Relaxed structures from a DFT study of one Sc atom on free-standing graphene with a divacancy

They can include metastable forms and reference structures, such as a clean host or a free molecule. Learned potentials proposed many of the starting structures, and made any amorphous part.

A slab (C70Sc), relaxed in r2SCAN+rVV10:
71
Lattice="14.7285 0 0 -7.3642 12.7552 0 0 0 14" pbc="T T F"
C 4.305 1.779 6.32
C 3.093 2.505 6.306
C 5.536 2.482 6.304
C 0.62 3.933 6.306
C 3.082 3.916 6.256
C 5.534 3.896 6.283
C -0.614 4.619 6.319
C 1.848 4.629 6.256
C 4.305 4.613 6.255
C 6.763 4.598 6.321
C -0.621 6.037 6.304
C 1.84 6.036 6.255
C 4.296 6.027 6.279
C 0.604 6.742 6.283
C 3.069 6.735 6.279
C 5.524 6.725 6.339
C 3.06 8.148 6.34
C 0.599 8.158 6.321
C 4.288 0.361 6.384
C 6.75 0.353 6.381
C 1.872 1.796 6.37
C 6.761 1.77 6.351
C 0.617 2.521 6.37
C 7.991 2.472 6.383
C -1.834 3.895 6.383
C 7.988 3.889 6.362
C 10.447 3.886 6.418
C 9.218 4.595 6.387
C 11.664 4.603 6.392
C -3.071 6.024 6.38
C 6.756 6.015 6.351
C 9.211 6.011 6.402
C -1.85 6.742 6.351
C 7.98 6.719 6.417
C 10.431 6.728 6.415
C 5.515 8.131 6.433
C -1.857 8.157 6.384
C 4.282 8.843 6.433
C -0.628 8.863 6.363
C 1.829 8.86 6.352
C -0.632 10.282 6.388
C 1.827 10.271 6.418
C -1.861 10.992 6.419
C 0.598 10.984 6.403
C -1.848 12.404 6.394
C 0.609 12.399 6.416
C 9.206 0.347 6.473
C 1.849 0.409 6.508
C -0.572 1.808 6.508
C 9.217 1.759 6.459
C 10.46 2.459 6.491
C 12.92 2.473 6.495
C -4.305 8.148 6.473
C 7.972 8.131 6.521
C -3.087 8.863 6.46
C -3.102 10.289 6.492
C 3.054 10.971 6.521
C -4.32 12.427 6.496
C 11.677 1.754 6.602
C 6.739 8.826 6.562
C 9.193 8.852 6.568
C 4.271 10.251 6.562
C -4.322 10.991 6.602
C 3.067 12.389 6.568
C 11.667 0.32 6.728
C -5.558 10.265 6.729
C 6.739 10.221 6.796
C 5.48 10.949 6.795
C 7.943 10.913 6.995
C 5.478 12.337 6.994
Sc 0.089 0.157 7.745

A slab (C70Sc, net moment 1 μB), relaxed in r2SCAN+rVV10:
71
Lattice="14.7285 0 0 -7.3642 12.7552 0 0 0 14" pbc="T T F"
C 3.077 3.908 6.34
C 5.531 3.894 6.328
C 1.848 4.626 6.319
C 4.301 4.607 6.303
C 6.761 4.6 6.336
C -0.618 6.036 6.311
C 1.841 6.031 6.263
C 4.296 6.023 6.278
C 6.757 6.017 6.332
C -1.847 6.741 6.322
C 0.607 6.738 6.264
C 3.069 6.731 6.255
C 5.525 6.727 6.308
C 3.061 8.145 6.266
C 5.517 8.136 6.349
C -1.852 8.155 6.313
C 0.602 8.155 6.258
C 4.282 8.841 6.327
C -0.623 8.862 6.287
C 1.832 8.859 6.267
C -0.625 10.28 6.312
C 1.827 10.271 6.315
C 0.603 10.983 6.322
C 9.204 0.35 6.419
C 4.298 0.36 6.425
C 6.752 0.354 6.361
C 4.303 1.777 6.397
C 6.76 1.771 6.364
C 9.215 1.762 6.443
C 3.084 2.493 6.42
C 5.534 2.483 6.353
C 7.99 2.474 6.388
C 0.622 3.933 6.403
C 7.986 3.892 6.374
C 10.445 3.892 6.442
C -0.613 4.621 6.389
C 9.216 4.598 6.39
C 11.663 4.608 6.417
C -3.07 6.026 6.36
C 9.21 6.014 6.368
C 7.98 6.72 6.36
C 10.433 6.729 6.365
C -4.298 8.148 6.382
C 7.977 8.139 6.408
C 6.747 8.837 6.433
C -3.079 8.86 6.363
C 9.201 8.852 6.435
C 4.269 10.25 6.415
C -3.086 10.284 6.398
C -1.849 10.99 6.36
C 3.055 10.974 6.398
C -1.842 12.403 6.376
C 0.61 12.4 6.359
C 1.859 1.784 6.541
C 10.456 2.466 6.51
C -1.836 3.905 6.468
C -5.54 10.273 6.526
C -4.299 10.985 6.491
C -4.302 12.415 6.515
C 3.063 12.391 6.476
C 1.881 0.39 6.635
C 11.672 1.764 6.646
C 0.611 2.532 6.574
C 12.913 2.495 6.646
C 6.748 10.252 6.562
C 5.475 10.958 6.597
C 11.658 0.323 6.66
C 7.966 10.93 6.656
C -0.577 1.845 6.778
C 5.474 12.33 6.809
Sc 14.669 0.045 7.745

A slab (C70), relaxed in r2SCAN+rVV10:
70
Lattice="14.7285 0 0 -7.3642 12.7552 0 0 0 14" pbc="T T F"
C 1.772 0.021 7.002
C 4.292 0.301 7.021
C 6.745 0.348 7.015
C 9.189 0.385 6.992
C 11.631 0.45 6.971
C -0.868 1.546 6.969
C 1.691 1.476 6.987
C 4.234 1.71 7.006
C 6.701 1.771 7.011
C 9.135 1.8 6.995
C 11.533 1.844 6.972
C 0.432 2.203 6.973
C 2.954 2.321 6.991
C 5.463 2.463 7.006
C 7.914 2.501 7.004
C 10.341 2.532 6.984
C 12.789 2.456 6.969
C 0.533 3.719 6.97
C 2.999 3.785 6.979
C -1.886 3.868 6.974
C 5.474 3.886 6.995
C 7.924 3.928 7.001
C 10.372 3.943 6.99
C -0.637 4.522 6.972
C 1.778 4.489 6.97
C 4.237 4.567 6.983
C 6.704 4.632 6.998
C 9.154 4.65 6.999
C 11.624 4.604 6.986
C -3.072 6.016 6.996
C -0.599 5.963 6.978
C 1.836 5.953 6.968
C 4.289 6.027 6.975
C 6.735 6.071 6.994
C 9.18 6.066 7.004
C -1.817 6.689 6.992
C 0.628 6.684 6.974
C 3.074 6.728 6.968
C 10.435 6.739 7.008
C 5.527 6.801 6.982
C 7.962 6.792 7.002
C -1.791 8.104 7.006
C 0.659 8.122 6.982
C -4.261 8.151 7.018
C 3.126 8.187 6.968
C 8 8.232 7.003
C 5.585 8.265 6.979
C -3.009 8.811 7.022
C -0.561 8.826 7.001
C 1.889 8.868 6.976
C 9.249 8.887 7.017
C 4.365 8.97 6.971
C 6.831 9.036 6.99
C -2.978 10.222 7.032
C -5.426 10.298 7.019
C -0.551 10.253 7.011
C 1.9 10.292 6.982
C 4.409 10.433 6.971
C 6.931 10.552 6.987
C -4.17 10.91 7.032
C -1.772 10.955 7.027
C 0.662 10.983 6.999
C 3.129 11.045 6.976
C 8.231 11.21 7.001
C 5.672 11.278 6.974
C -4.268 12.304 7.022
C -1.826 12.369 7.025
C 0.618 12.407 7.004
C 3.071 12.453 6.979
C 5.591 12.733 6.97
